Computed properties of V6PdGa (Pm-3)

V6PdGa was built from Nb6PdGa (Pm-3; itself a constructed crystal) by replacing Nb by Cr, then replacing Cr by V.

We optimised the atoms and lattice with plane-wave r2SCAN in VASP, keeping the symmetry. We then ran PBEsol+SOC (VASP) on the result. For comparison we relaxed it with PBEsol (GPAW) and the machine-learned potential MACE-MPA-0.

Computing times, on virtual CPUs of a shared Intel Xeon server
Method | k-points | One run
r2SCAN (VASP) | 8×8×8 | not given
r2SCAN (GPAW) | 8×8×8 | 8.9 min on 8 CPUs
PBEsol (GPAW) | 8×8×8 | 4.3 min on 6 CPUs
PBEsol+SOC (VASP) | 8×8×8 | not given
LAK (VASP) | 8×8×8 | not given
TM (VASP) | 8×8×8 | not given
RPA@PBEsol (VASP) | n/a | not given
MACE-MPA-0 | n/a | under 1 s on 1 CPU
One run is the wall time to compute the 8-atom cell from scratch, at fixed geometry with those k-points, plus any analysis of its bands, orbitals and charges, which differs between methods. The RPA's time for a cell covers about twenty starts of its program, on the primitive cell and several k-meshes, which count as one run.

r2SCAN tends to overstate a metal's moments. The density of states is a broadened average over interpolated bands, and can be 20% or more from the value at the Fermi level itself. The spins were started parallel, and another order may lie lower.

The crystal is cubic (Pm-3). Its primitive cell in POSCAR format:
V6PdGa
1.0
4.7735 0 0
0 4.7735 0
0 0 4.7735
Ga V Pd
1 6 1
Direct
0.5 0.5 0.5
0.249 0 0.5
0.751 0 0.5
0.5 0.249 0
0.5 0.751 0
0 0.5 0.249
0 0.5 0.751
0 0 0

Formation energy (eV/atom): r2SCAN gives −0.193, PBEsol gives −0.184, MACE-MPA-0 gives −0.167
Spin moment per atom (μB): r2SCAN gives 0.27, PBEsol gives 0.07, PBEsol+SOC gives 0.07
Volume per atom (Å³): r2SCAN gives 13.60, PBEsol gives 13.40, MACE-MPA-0 gives 13.69
Bulk modulus (GPa): MACE-MPA-0 gives 137
Density of states at E_F (states/eV per atom): r2SCAN gives 1.26, PBEsol gives 1.70, PBEsol+SOC gives 1.70

It has no band gap in r2SCAN, and the states at the Fermi level are mainly V d.

At 0 K, MACE-MPA-0 finds no imaginary vibration in a supercell of 64 atoms. The RPA's numerical error is about 5 meV per atom in a crystal with a clear gap and 15 in one without, or at times three times that, so it doesn't resolve smaller differences. In RPA@PBEsol (VASP), at the r2SCAN geometry and so with some strain energy, this crystal's formation energy from the elements is −0.204 eV/atom.